Relaxed structures from a DFT study of the reaction Si-O + NH3 → Si-NH2 + H-O of one molecule with one Si-O bond in organosilicate glass (SiCOH) with CH2 as a quarter of its bridges (modelled as Si32C16O48H32)

They can include metastable forms, forms that only their symmetry keeps from distorting, and reference structures, such as a clean host or a free molecule. Many lattices were held, and may come from another functional. Learned potentials proposed many of the starting structures, and made any amorphous part.

A cell of the film with the gas or its products, at a minimum along the reaction's path (16 C, 35 H, 1 N, 48 O and 32 Si atoms), relaxed in r2SCAN+rVV10:
132
Lattice="12.08 0.0068 0.0927 0.0092 11.5785 -0.2185 0.0942 -0.2168 11.8765" pbc="T T T"
O 8.788 7.147 -0.047
O 8.539 0.615 0.119
O 2.374 2.024 0.331
H 10.275 3.957 0.294
H 1.276 9.533 0.34
C 6.627 5.429 0.392
Si 8.482 5.643 0.586
O 11.198 7.977 0.643
H 3.854 6.66 0.671
Si 1.506 3.261 0.927
Si 3.241 0.807 0.968
O 4.714 1.321 1.338
C 1.442 9.307 1.39
H 2.471 8.941 1.491
Si 11.389 1.455 1.623
O 7.134 2.206 1.643
Si 8.261 1.016 1.679
C 4.002 6.446 1.742
Si 0.251 7.944 1.741
O 2.415 4.206 1.83
O 1.071 6.52 1.754
H 6.846 10.663 1.829
O 0.312 2.693 1.859
Si 5.536 5.375 1.908
O 11.97 0.054 2.2
O 5.164 3.813 2.229
H 4.231 7.407 2.224
O 2.53 0.264 2.322
Si 5.645 2.27 2.302
Si 2.4 5.74 2.325
Si 1.256 10.862 2.341
C 9.777 1.774 2.416
H 9.602 2.857 2.431
C 9.09 5.816 2.357
H 9.631 6.77 2.35
C 7.595 11.172 2.458
H 9.845 5.057 2.603
H 8.389 10.436 2.647
O 6.35 5.983 3.199
H 10.668 8.884 3.399
H 9.871 1.466 3.467
C 11.559 8.248 3.506
Si 7.878 5.858 3.759
O 2.273 5.611 3.942
O 1.134 10.543 3.933
C 5.675 1.593 4.021
H 11.236 7.306 3.968
H 4.77 10.229 4.076
Si 6.74 0.065 4.283
H 4.652 1.389 4.366
O 8.065 4.416 4.536
O 2.084 8.168 4.516
Si 0.709 9.086 4.54
H 6.176 9.267 4.479
H 7.862 8.188 4.618
H 6.059 2.392 4.67
C 5.687 10.226 4.689
C 8.135 7.208 5.025
Si 2.196 6.665 5.14
H 9.223 7.264 5.21
O 7.951 0.348 5.389
Si 8.357 4.119 6.099
O 0.867 6.444 6.051
O 3.498 6.493 6.061
H 0.546 1.8 6.203
C 0.126 9.209 6.286
H 0.797 3.539 6.375
O 9.965 3.99 6.358
H 11.189 9.627 6.412
Si 5.083 10.215 6.43
O 7.67 2.711 6.512
Si 8.333 1.236 6.683
Si 7.453 6.885 6.736
O 4.07 8.968 6.711
H 0.785 9.902 6.828
O 4.255 0.018 6.927
O 9.943 1.437 6.862
C 0.42 2.646 6.891
O 5.858 7.075 6.933
O 7.714 5.292 6.985
Si 4.314 7.416 7.102
Si 0.222 7.539 7.086
Si 10.689 2.845 7.283
O 10.855 6.954 7.551
H 8.557 8.883 7.602
O 6.254 10.12 7.577
O 7.812 0.589 8.047
C 8.285 7.912 8.031
O 2.906 1.812 8.212
Si 3.854 0.524 8.428
Si 1.415 2.412 8.43
O 1.187 7.656 8.378
O 3.768 7.12 8.61
Si 9.743 7.081 8.729
Si 6.789 11.225 8.663
H 7.549 8.118 8.816
O 10.338 3.197 8.855
H 10.633 10.396 8.949
O 2.986 10.908 8.895
H 9.97 0.448 9.133
O 1.67 3.89 9.059
O 9.271 5.606 9.212
C 5.393 0.756 9.44
H 5.767 1.785 9.352
Si 2.385 7.41 9.42
O 0.603 1.446 9.454
C 10.405 11.265 9.58
O 7.69 10.523 9.825
Si 10.189 4.457 9.893
O 11.641 5.2 10.04
O 10.468 7.873 9.963
Si 1.093 4.807 10.25
H 5.327 7.878 10.203
O 2.575 8.732 10.337
Si 2.488 10.352 10.318
O 2.013 6.144 10.372
Si 11.932 0.39 10.516
H 5.163 0.582 10.496
O 0.938 10.779 10.551
N 5.52 8.764 10.669
Si 9.029 10.803 10.729
H 6.485 8.744 10.994
H 8.846 3.175 11.501
Si 10.04 8.012 11.524
H 4.917 8.805 11.489
O 3.393 10.975 11.523
O 1.051 3.938 11.595
C 9.511 4.047 11.557
H 6.406 6.064 11.648
H 6.517 4.311 11.677
O 9.407 9.504 11.66
O 11.49 1.155 11.877

A cell of the film with the gas or its products, at a minimum along the reaction's path (16 C, 35 H, 1 N, 48 O and 32 Si atoms), relaxed in r2SCAN+rVV10:
132
Lattice="12.08 0.0068 0.0927 0.0092 11.5785 -0.2185 0.0942 -0.2168 11.8765" pbc="T T T"
O 8.759 7.132 -0.043
H 4.887 8.723 -0.03
O 8.515 0.614 0.104
H 6.499 8.453 0.152
O 2.384 2.029 0.297
H 10.3 3.967 0.264
N 5.76 9.145 0.287
H 1.262 9.524 0.303
C 6.628 5.364 0.376
Si 8.479 5.615 0.573
H 3.833 6.578 0.625
O 11.168 7.98 0.647
Si 3.252 0.808 0.929
Si 1.51 3.259 0.9
O 4.721 1.326 1.3
H 2.47 8.933 1.445
C 1.44 9.298 1.353
Si 11.388 1.44 1.579
O 7.136 2.203 1.648
Si 8.256 1.003 1.673
C 3.995 6.422 1.703
O 1.063 6.518 1.741
Si 0.244 7.944 1.726
O 0.306 2.68 1.81
O 2.401 4.195 1.827
H 6.884 10.604 1.845
Si 5.529 5.358 1.893
H 4.236 7.406 2.127
O 11.973 0.042 2.159
O 5.157 3.801 2.238
O 2.532 0.259 2.275
Si 5.641 2.257 2.294
Si 2.393 5.735 2.31
C 9.089 5.77 2.343
H 9.655 6.71 2.339
Si 1.262 10.856 2.302
C 9.783 1.767 2.379
H 9.61 2.85 2.38
C 7.617 11.16 2.455
H 9.823 4.992 2.591
H 8.435 10.455 2.667
O 6.349 5.981 3.175
H 9.888 1.474 3.433
H 10.671 8.886 3.392
C 11.566 8.254 3.496
Si 7.873 5.839 3.74
O 2.266 5.614 3.928
O 1.146 10.548 3.897
C 5.657 1.559 4.004
H 11.251 7.312 3.963
H 4.821 10.162 4.04
Si 6.748 0.047 4.264
H 4.633 1.33 4.33
O 8.027 4.399 4.529
O 2.095 8.175 4.496
Si 0.722 9.097 4.519
H 6.236 9.249 4.5
H 7.924 8.173 4.586
H 6.014 2.358 4.668
C 5.718 10.198 4.682
C 8.167 7.188 5
Si 2.198 6.672 5.122
H 9.256 7.209 5.184
O 7.949 0.354 5.378
O 0.87 6.464 6.039
O 3.497 6.492 6.045
H 0.535 1.831 6.146
Si 8.33 4.118 6.092
O 9.942 4.004 6.338
C 0.152 9.235 6.269
H 0.794 3.568 6.353
H 11.217 9.657 6.399
Si 5.072 10.212 6.403
O 7.658 2.708 6.527
Si 8.338 1.238 6.666
Si 7.463 6.891 6.706
O 4.052 8.974 6.689
O 9.945 1.448 6.838
C 0.409 2.666 6.848
H 0.818 9.929 6.801
O 4.247 0.023 6.877
O 5.869 7.115 6.854
O 7.689 5.295 6.975
Si 4.324 7.423 7.069
Si 0.245 7.569 7.077
Si 10.684 2.863 7.251
O 10.876 6.996 7.554
H 8.535 8.895 7.6
O 6.211 10.13 7.593
O 7.844 0.565 8.033
C 8.28 7.914 8.016
O 2.872 1.802 8.159
Si 3.841 0.534 8.373
Si 1.385 2.401 8.391
O 1.227 7.684 8.359
O 3.812 7.125 8.586
Si 6.776 11.258 8.636
Si 9.747 7.095 8.716
O 10.348 3.209 8.827
H 7.539 8.09 8.806
H 10.58 10.353 8.936
O 3.007 10.902 8.857
O 1.654 3.867 9.04
H 9.938 0.41 9.107
H 5.755 1.841 9.205
O 9.282 5.612 9.183
C 5.384 0.82 9.367
O 0.565 1.409 9.39
Si 2.43 7.412 9.393
C 10.36 11.228 9.562
O 7.6 10.53 9.845
Si 10.202 4.468 9.866
O 11.652 5.213 10.014
O 10.449 7.874 9.971
Si 1.103 4.809 10.222
O 2.038 6.139 10.328
O 2.646 8.735 10.311
Si 2.49 10.352 10.278
H 5.161 0.732 10.436
Si 11.906 0.358 10.47
O 0.931 10.752 10.489
Si 8.978 10.788 10.724
H 8.881 3.16 11.469
C 9.53 4.045 11.529
Si 10.007 8.005 11.528
H 6.058 9.676 11.502
O 3.405 10.992 11.465
O 1.065 3.952 11.574
H 6.389 5.933 11.56
H 6.548 4.198 11.729
O 9.353 9.49 11.653
O 11.488 1.13 11.832

A cell of the film with the gas or its products, at a minimum along the reaction's path (16 C, 35 H, 1 N, 48 O and 32 Si atoms), relaxed in r2SCAN+rVV10:
132
Lattice="12.08 0.0068 0.0927 0.0092 11.5785 -0.2185 0.0942 -0.2168 11.8765" pbc="T T T"
O 9.337 9.819 -0.109
O 8.81 7.235 0.039
O 11.46 1.371 0.119
O 8.556 0.714 0.208
O 2.419 2.122 0.393
H 10.208 3.992 0.355
H 1.276 9.632 0.373
C 6.614 5.567 0.488
Si 8.475 5.74 0.669
O 11.217 8.064 0.726
H 3.86 6.814 0.846
Si 3.301 0.908 1.016
Si 1.534 3.338 1.013
O 4.772 1.426 1.389
C 1.487 9.381 1.412
H 2.515 9.004 1.46
Si 11.446 1.491 1.74
Si 8.294 1.104 1.774
O 7.186 2.314 1.753
O 1.089 6.595 1.844
Si 0.29 8.029 1.808
O 2.444 4.293 1.901
C 4.007 6.547 1.904
H 6.851 10.765 1.916
O 0.364 2.738 1.954
Si 5.543 5.478 2.014
O 5.187 3.906 2.307
O 12.033 0.107 2.35
O 2.598 0.335 2.358
Si 5.683 2.371 2.38
Si 2.403 5.812 2.446
C 9.109 5.89 2.434
H 9.668 6.834 2.429
H 4.231 7.482 2.435
Si 1.346 10.913 2.409
C 9.827 1.827 2.513
H 9.673 2.913 2.527
C 7.607 11.263 2.545
H 9.851 5.115 2.665
H 8.392 10.516 2.731
O 6.376 6.051 3.309
H 10.777 9.018 3.515
H 9.905 1.519 3.565
C 11.645 8.345 3.589
Si 7.91 5.937 3.845
H 11.297 7.407 4.043
O 1.307 10.564 3.997
C 5.686 1.685 4.096
O 2.23 5.633 4.053
H 4.843 10.279 4.191
Si 6.767 0.17 4.373
H 4.66 1.465 4.421
O 8.108 4.492 4.623
O 2.177 8.164 4.618
Si 0.839 9.125 4.62
H 7.88 8.267 4.665
H 6.252 9.382 4.711
H 6.046 2.485 4.758
C 5.736 10.342 4.835
C 8.158 7.3 5.099
Si 2.261 6.674 5.278
H 9.242 7.368 5.298
O 8.001 0.492 5.444
Si 8.408 4.217 6.185
O 3.552 6.383 6.157
O 0.934 6.52 6.213
H 0.598 1.88 6.338
O 10.015 4.087 6.44
C 0.221 9.298 6.353
H 11.286 9.721 6.438
H 0.84 3.625 6.469
Si 5.056 10.422 6.541
O 7.71 2.822 6.645
O 3.85 9.335 6.693
Si 8.371 1.336 6.767
Si 7.453 6.991 6.805
H 0.864 10.008 6.891
O 4.414 0.341 7.041
O 9.977 1.538 6.967
C 0.462 2.743 7.003
O 5.849 7.157 6.989
O 7.754 5.395 7.056
Si 0.275 7.648 7.197
Si 10.728 2.948 7.38
Si 4.519 6.36 7.456
H 3.373 9.439 7.529
H 5.692 4.299 7.601
O 10.885 7.097 7.637
H 8.546 9 7.671
O 6.145 10.227 7.769
N 4.917 4.81 8.005
O 7.843 0.624 8.097
C 8.284 8.024 8.098
H 4.185 4.188 8.331
O 2.953 2.006 8.409
O 1.196 7.793 8.521
Si 3.952 0.746 8.552
Si 1.426 2.548 8.566
O 3.745 7.102 8.69
Si 9.753 7.205 8.798
Si 6.804 11.344 8.771
O 10.369 3.316 8.943
H 7.551 8.214 8.89
O 3.112 11.042 8.935
H 10.628 10.482 9.03
H 9.992 0.542 9.231
O 1.653 4.045 9.169
O 9.285 5.723 9.272
H 5.896 1.968 9.448
Si 2.423 7.483 9.518
C 5.481 0.959 9.577
O 0.613 1.56 9.566
C 10.415 11.347 9.673
O 7.67 10.611 9.944
Si 10.179 4.574 9.979
O 10.462 7.991 10.045
O 11.621 5.322 10.179
O 2.735 8.847 10.347
Si 1.073 4.936 10.387
Si 2.573 10.459 10.35
O 1.982 6.278 10.526
O 1.009 10.849 10.54
Si 11.965 0.453 10.596
H 5.271 0.836 10.644
Si 9.033 10.887 10.831
H 8.769 3.287 11.525
O 3.47 11.096 11.549
C 9.464 4.133 11.618
Si 10.054 8.105 11.614
O 1.038 4.011 11.695
H 6.482 4.473 11.743
H 6.404 6.223 11.769

A cell of the film after the reaction (16 C, 35 H, 1 N, 48 O and 32 Si atoms), relaxed in r2SCAN+rVV10:
132
Lattice="12.08 0.0068 0.0927 0.0092 11.5785 -0.2185 0.0942 -0.2168 11.8765" pbc="T T T"
O 9.329 9.837 -0.106
O 11.472 1.348 0.137
O 8.813 7.247 0.062
O 8.554 0.735 0.182
O 2.434 2.126 0.421
H 10.204 3.99 0.38
H 1.27 9.665 0.394
C 6.619 5.588 0.496
Si 8.478 5.75 0.686
H 3.869 6.824 0.849
O 11.207 8.094 0.758
Si 3.308 0.9 1.031
Si 1.543 3.342 1.029
O 4.784 1.409 1.4
C 1.487 9.4 1.428
H 2.517 9.026 1.461
Si 8.297 1.122 1.748
O 7.19 2.334 1.731
Si 11.452 1.492 1.754
O 1.098 6.611 1.823
Si 0.298 8.044 1.816
O 2.437 4.299 1.934
C 4.012 6.556 1.907
H 6.855 10.782 1.904
O 0.363 2.746 1.959
Si 5.544 5.479 2.017
O 5.176 3.907 2.282
O 12.04 0.123 2.402
O 2.609 0.341 2.385
Si 5.691 2.378 2.37
Si 2.403 5.829 2.439
H 4.24 7.491 2.437
Si 1.356 10.924 2.437
C 9.825 1.839 2.501
H 9.679 2.926 2.506
C 9.106 5.894 2.454
H 9.656 6.843 2.457
C 7.617 11.284 2.522
H 9.854 5.124 2.682
H 8.406 10.54 2.705
O 6.371 6.031 3.325
H 9.88 1.537 3.557
C 11.69 8.323 3.623
H 10.815 8.99 3.571
Si 7.905 5.925 3.865
O 2.204 5.692 4.048
O 1.335 10.558 4.026
C 5.723 1.719 4.094
H 11.352 7.378 4.067
H 4.884 10.347 4.163
Si 6.801 0.201 4.359
H 4.705 1.511 4.449
O 8.109 4.482 4.643
H 6.106 2.528 4.731
H 7.869 8.254 4.688
Si 0.844 9.138 4.669
H 6.272 9.422 4.684
O 2.231 8.211 4.761
C 5.768 10.386 4.824
C 8.151 7.287 5.119
Si 2.233 6.657 5.322
H 9.235 7.357 5.316
O 8.054 0.517 5.409
H 3.436 8.981 5.862
Si 8.412 4.206 6.206
O 3.51 6.35 6.21
O 0.878 6.521 6.205
H 0.598 1.874 6.358
C 0.217 9.312 6.394
H 0.843 3.62 6.485
O 10.018 4.078 6.458
H 11.29 9.752 6.49
Si 5.045 10.407 6.528
O 7.716 2.809 6.668
O 3.886 9.283 6.67
Si 8.386 1.324 6.764
Si 7.442 6.973 6.822
H 0.882 9.993 6.943
O 4.381 0.313 7.028
O 9.986 1.533 6.998
C 0.465 2.739 7.021
O 5.834 7.117 6.976
O 7.759 5.381 7.078
Si 0.255 7.649 7.221
Si 10.733 2.945 7.404
Si 4.517 6.325 7.488
H 5.705 4.269 7.599
O 10.858 7.116 7.652
H 8.501 8.993 7.707
O 6.1 10.194 7.779
N 4.924 4.769 8.004
O 7.834 0.564 8.056
C 8.253 8.01 8.126
H 4.202 4.14 8.339
O 2.963 2.02 8.392
Si 3.942 0.74 8.541
O 1.198 7.749 8.526
Si 1.437 2.549 8.579
O 3.766 7.055 8.732
Si 9.735 7.208 8.823
Si 6.788 11.319 8.756
H 7.513 8.183 8.916
O 10.377 3.318 8.966
H 10.629 10.5 9.015
O 3.094 11.086 8.965
H 9.999 0.56 9.235
O 1.653 4.05 9.178
O 9.286 5.721 9.296
H 5.912 1.961 9.409
C 5.486 0.958 9.548
Si 2.438 7.486 9.521
O 0.631 1.558 9.587
C 10.417 11.357 9.669
O 7.665 10.604 9.933
Si 10.187 4.577 10.002
O 10.455 7.996 10.063
O 11.627 5.325 10.204
Si 1.084 4.945 10.399
O 2.736 8.848 10.353
Si 2.572 10.458 10.351
O 1.987 6.287 10.544
Si 11.973 0.445 10.604
H 5.274 0.847 10.616
O 1.001 10.829 10.551
Si 9.028 10.895 10.818
H 8.764 3.3 11.541
C 9.466 4.139 11.638
Si 10.049 8.123 11.631
O 3.456 11.084 11.572
O 1.061 4.017 11.707
H 6.48 4.51 11.733
H 6.416 6.259 11.797

A cell of the film after the gas was taken out (16 C, 32 H, 48 O and 32 Si atoms), relaxed in r2SCAN+rVV10:
128
Lattice="12.08 0.0068 0.0927 0.0092 11.5785 -0.2185 0.0942 -0.2168 11.8765" pbc="T T T"
O 8.795 7.127 -0.027
O 8.518 0.614 0.124
O 2.375 2.031 0.321
H 10.273 3.939 0.284
H 1.272 9.53 0.33
C 6.625 5.417 0.4
Si 8.482 5.623 0.595
H 3.853 6.671 0.688
O 11.192 7.987 0.654
Si 1.505 3.264 0.924
Si 3.249 0.816 0.954
O 4.718 1.338 1.328
C 1.449 9.304 1.379
H 2.478 8.937 1.468
Si 11.39 1.443 1.612
Si 8.256 1.012 1.686
O 7.137 2.211 1.663
Si 0.253 7.949 1.744
O 0.307 2.687 1.843
O 2.41 4.202 1.837
C 4 6.447 1.756
O 1.069 6.521 1.767
H 6.845 10.655 1.834
Si 5.536 5.38 1.918
O 11.98 0.047 2.193
H 4.225 7.404 2.246
O 2.539 0.264 2.305
Si 5.644 2.275 2.312
O 5.167 3.819 2.253
Si 2.397 5.737 2.333
Si 1.269 10.859 2.331
C 9.782 1.76 2.411
H 9.609 2.843 2.429
C 9.097 5.772 2.366
H 9.663 6.711 2.362
C 7.591 11.168 2.462
H 9.83 4.993 2.61
H 8.387 10.435 2.653
O 6.358 5.996 3.202
H 10.675 8.895 3.405
H 9.881 1.451 3.461
C 11.566 8.258 3.511
Si 7.882 5.842 3.765
O 1.155 10.543 3.924
C 5.659 1.579 4.024
O 2.266 5.603 3.951
H 11.245 7.316 3.974
H 4.803 10.181 4.08
Si 6.738 0.061 4.287
H 4.634 1.36 4.353
O 2.092 8.164 4.512
Si 0.723 9.092 4.54
H 6.223 9.262 4.528
O 8.029 4.399 4.551
H 7.926 8.174 4.615
H 6.025 2.376 4.687
C 5.708 10.214 4.71
C 8.171 7.189 5.028
Si 2.196 6.663 5.143
H 9.258 7.215 5.219
O 7.956 0.36 5.382
Si 8.329 4.117 6.115
O 0.868 6.456 6.059
O 3.497 6.49 6.065
H 0.538 1.835 6.179
C 0.15 9.226 6.289
H 0.793 3.572 6.383
O 9.94 4.003 6.363
H 11.216 9.649 6.419
Si 5.066 10.217 6.436
O 7.657 2.705 6.546
Si 8.339 1.234 6.682
Si 7.459 6.89 6.731
O 4.046 8.975 6.705
H 0.816 9.919 6.823
O 4.245 0.029 6.91
O 9.946 1.448 6.859
C 0.409 2.67 6.88
O 5.865 7.118 6.877
O 7.682 5.292 6.997
Si 4.319 7.424 7.091
Si 0.241 7.559 7.097
Si 10.682 2.862 7.278
O 10.871 6.985 7.568
H 8.537 8.893 7.617
O 6.203 10.124 7.622
O 7.84 0.549 8.039
C 8.28 7.913 8.037
O 2.877 1.813 8.196
Si 3.846 0.544 8.408
Si 1.387 2.409 8.424
O 1.22 7.674 8.38
O 3.804 7.128 8.606
Si 9.747 7.094 8.735
Si 6.779 11.25 8.663
H 7.544 8.093 8.829
O 10.342 3.208 8.852
O 3.011 10.914 8.892
H 10.59 10.367 8.957
H 9.943 0.422 9.135
O 1.652 3.877 9.068
H 5.771 1.841 9.235
O 9.277 5.614 9.205
C 5.395 0.821 9.396
O 0.568 1.422 9.425
Si 2.423 7.415 9.418
C 10.366 11.237 9.588
Si 10.193 4.467 9.892
O 7.611 10.523 9.864
O 11.643 5.214 10.043
O 10.457 7.881 9.979
Si 1.095 4.816 10.25
O 2.631 8.741 10.33
Si 2.494 10.357 10.31
O 2.03 6.145 10.359
Si 11.909 0.366 10.502
H 5.176 0.729 10.466
O 0.937 10.766 10.525
Si 8.983 10.785 10.744
H 8.847 3.165 11.477
C 9.511 4.038 11.549
Si 10.026 8.009 11.541
O 3.411 10.992 11.5
O 1.052 3.953 11.6
H 6.411 6.041 11.639
H 6.513 4.29 11.697
O 9.376 9.495 11.676
O 11.487 1.135 11.866

A cell of the film with the gas or its products, at a minimum along the reaction's path (16 C, 35 H, 1 N, 48 O and 32 Si atoms), relaxed in r2SCAN+rVV10:
132
Lattice="11.7516 0.0653 0.281 0.067 12.158 -0.0849 0.2799 -0.0834 11.991" pbc="T T T"
Si 5.651 5.691 0.11
H 5.138 3.32 0.154
O 7.255 6.027 0.165
H 4.805 7.989 0.181
C 4.519 11.664 0.194
H 5.084 0.4 0.369
O 1.937 0.616 0.636
Si 2.81 6.58 0.576
C 4.582 7.074 0.747
Si 8.172 7.245 0.736
O 7.275 10.477 0.916
C 5.258 4.065 0.954
Si 1.676 2.153 1.063
O 0.151 10.879 1.14
O 1.747 7.665 1.185
O 2.688 5.213 1.482
H 6.109 3.732 1.563
O 9.441 6.672 1.564
Si 10.299 11.163 1.556
H 9.397 1.321 1.788
O 0.283 2.228 1.845
H 4.753 7.3 1.805
O 7.194 8.041 1.79
Si 4.2 11.011 1.899
O 2.917 2.656 1.977
Si 3.719 4.069 2.001
O 2.675 10.498 2.023
Si 6.756 9.558 2.148
O 5.164 9.734 2.263
O 9.76 9.886 2.438
C 9.815 0.599 2.502
Si 1.126 10.719 2.454
Si 1.157 7.778 2.698
H 6.806 6.604 2.983
O 4.511 12.138 3.024
Si 10.056 6.53 3.076
O 11.648 6.838 3.091
O 0.682 9.277 3.09
H 9.031 0.395 3.244
Si 11.306 1.397 3.31
H 7.491 5.166 3.407
H 5.866 5.332 3.407
O 9.828 4.971 3.525
O 4.123 4.342 3.56
N 6.734 5.815 3.619
O 7.458 9.89 3.574
C 0.735 -0.001 3.651
O 2.368 7.401 3.704
Si 9.034 9.468 3.831
H 1.679 0.494 3.92
C 9.219 7.685 4.249
H 8.223 7.28 4.474
H 0.404 11.785 4.522
H 0.367 2.796 4.632
Si 4.534 0.438 4.653
O 4.013 1.982 4.715
C 11.067 2.575 4.732
Si 4.599 3.467 4.845
H 4.976 6.861 4.841
H 6.984 0.716 4.912
O 6.22 3.365 4.9
Si 10.085 4.13 4.905
O 9.568 10.386 5.064
H 9.806 7.606 5.173
Si 2.574 7.086 5.279
H 6.471 11.296 5.352
C 6.181 0.214 5.464
O 1.718 5.724 5.544
O 3.51 11.791 5.494
H 10.788 1.975 5.611
O 8.676 3.745 5.603
C 4.345 6.983 5.73
O 10.857 5.188 5.893
Si 7.167 3.74 6.204
O 4.147 4.202 6.211
H 4.625 7.94 6.19
O 1.921 8.245 6.232
H 7.113 6.19 6.388
Si 0.472 5.27 6.473
O 11.131 8.9 6.632
Si 10.103 10.151 6.577
Si 4.798 5.585 6.847
O 1.986 1.395 6.945
C 6.649 5.368 6.944
O 0.859 3.799 7.009
O 10.918 11.506 6.974
Si 3.115 0.235 7.059
Si 6.104 0.816 7.237
Si 0.637 8.266 7.221
H 7.866 9.4 7.281
C 6.956 2.439 7.525
O 4.505 0.86 7.635
Si 0.961 2.379 7.712
C 0.26 6.546 7.8
C 8.739 9.828 7.79
H 7.959 2.189 7.904
O 2.616 11.2 7.892
O 11.233 1.764 8.036
H 6.993 5.413 7.986
O 6.866 11.908 8.193
O 4.095 5.781 8.309
Si 10.847 0.244 8.418
H 6.44 2.91 8.376
H 11.013 6.554 8.531
H 9.118 9.041 8.457
O 0.935 9.255 8.48
H 0.984 6.31 8.592
Si 8.195 11.26 8.831
O 9.347 0.197 9.022
Si 1.531 10.689 8.989
O 1.435 2.602 9.227
O 12.027 11.805 9.352
Si 4.035 5.264 9.842
O 3.767 3.654 9.877
Si 2.641 2.573 10.277
H 2.562 7.153 10.3
O 3.314 1.098 10.357
O 7.875 10.79 10.353
O 5.508 5.485 10.513
H 8.384 8.015 10.478
H 3.163 9.773 10.459
C 2.381 10.534 10.606
H 1.755 5.636 10.703
C 2.711 6.172 10.777
H 10.003 8.224 11.147
C 8.934 8.333 11.375
H 1.691 10.133 11.359
Si 3.206 12.024 11.356
H 5.376 10.864 11.592
O 1.963 2.963 11.699
Si 8.583 10.144 11.66
O 9.949 10.941 12.047

A cell of the film with the gas or its products, at a minimum along the reaction's path (16 C, 35 H, 1 N, 48 O and 32 Si atoms), relaxed in r2SCAN+rVV10:
132
Lattice="11.7516 0.0653 0.281 0.067 12.158 -0.0849 0.2799 -0.0834 11.991" pbc="T T T"
H 4.717 7.953 0.186
C 4.502 11.79 0.231
O 7.085 5.884 0.255
H 5.014 0.558 0.444
Si 2.659 6.618 0.443
O 1.845 0.617 0.598
C 4.44 7.03 0.714
Si 8.013 7.105 0.815
C 4.957 4.004 0.878
O 7.247 10.342 0.904
Si 1.485 2.12 1.07
O 1.616 7.685 1.124
O 2.42 5.203 1.245
O 0.148 10.798 1.199
H 5.783 3.558 1.44
O 9.293 6.538 1.635
Si 10.286 11.01 1.602
H 9.271 1.128 1.816
O 0.068 2.123 1.807
H 4.582 7.225 1.783
Si 3.423 4.109 1.915
O 7.052 7.91 1.873
Si 4.242 11.083 1.937
O 2.629 2.698 2.068
Si 6.677 9.463 2.144
O 2.698 10.653 2.131
O 5.091 9.7 2.196
C 9.715 0.432 2.54
O 9.755 9.725 2.484
Si 1.128 10.712 2.518
Si 1.1 7.736 2.673
H 5.826 5.57 2.944
O 4.79 12.121 3.05
Si 9.949 6.473 3.133
O 11.531 6.864 3.081
O 0.762 9.245 3.151
H 8.931 0.193 3.27
Si 11.168 1.314 3.332
O 3.758 4.599 3.461
H 7.263 4.847 3.46
N 6.259 4.923 3.583
O 2.351 7.243 3.598
O 7.389 9.854 3.553
C 0.651 -0.022 3.699
O 9.703 4.933 3.654
Si 8.941 9.395 3.854
H 1.578 0.493 3.991
O 4.843 2.335 4.104
H 3.024 4.657 4.104
C 9.053 7.608 4.29
H 8.033 7.213 4.401
Si 4.914 0.767 4.529
Si 5.482 3.768 4.577
H 0.301 11.76 4.56
H 0.218 2.524 4.81
C 10.917 2.479 4.773
H 5.219 6.992 4.762
Si 10.212 4.176 5.02
H 7.337 0.74 5.063
O 9.483 10.333 5.065
Si 2.776 7.108 5.164
O 6.885 3.243 5.277
H 9.553 7.493 5.263
O 3.641 0.295 5.462
C 6.426 0.371 5.547
H 6.57 11.431 5.492
H 10.478 1.871 5.576
O 11.312 5.258 5.569
O 2.11 5.671 5.614
C 4.56 7.103 5.633
O 4.619 4.323 5.872
O 2.06 8.292 6.02
H 4.784 8.075 6.09
O 9.117 4.085 6.219
Si 0.719 5.337 6.396
O 11.261 8.974 6.491
Si 10.141 10.142 6.532
Si 7.553 3.832 6.634
H 7.387 6.264 6.596
Si 5.005 5.655 6.747
O 10.905 11.54 6.876
Si 3.347 0.551 7.036
Si 0.802 8.364 7.038
O 2.177 1.664 7.091
O 0.87 3.905 7.097
C 6.826 5.492 7.142
Si 6.346 0.947 7.342
H 8.003 9.279 7.396
C 0.405 6.667 7.641
O 4.738 1.057 7.709
O 2.848 11.381 7.701
Si 0.959 2.468 7.763
C 8.882 9.769 7.835
O 11.28 1.772 7.901
C 7.27 2.488 7.893
O 4.124 5.706 8.141
H 7.005 5.664 8.212
O 1.197 9.373 8.248
O 7.029 11.901 8.208
Si 10.938 0.252 8.329
H 8.226 2.153 8.318
H 11.126 6.671 8.291
H 1.067 6.443 8.487
H 9.337 9.033 8.514
H 6.699 2.891 8.744
Si 1.765 10.807 8.783
Si 8.329 11.212 8.863
O 0.472 11.804 8.882
O 9.506 0.127 9.075
O 1.226 2.631 9.333
Si 3.961 5.326 9.712
O 3.553 3.757 9.848
H 2.616 7.355 10.165
Si 2.492 2.644 10.315
O 3.262 1.214 10.373
H 1.677 5.886 10.435
H 3.31 9.875 10.385
O 7.959 10.704 10.36
O 5.414 5.484 10.454
H 8.22 7.864 10.539
C 2.502 10.617 10.462
C 2.663 6.344 10.595
H 1.738 10.176 11.121
H 9.86 7.962 11.174
Si 3.133 -0.054 11.428
C 8.807 8.156 11.42
H 5.415 11.044 11.621
O 1.816 2.979 11.745
Si 8.579 9.991 11.678
H 5 3.228 12.047
Si 5.755 5.539 12.069
O 9.97 10.732 12.086
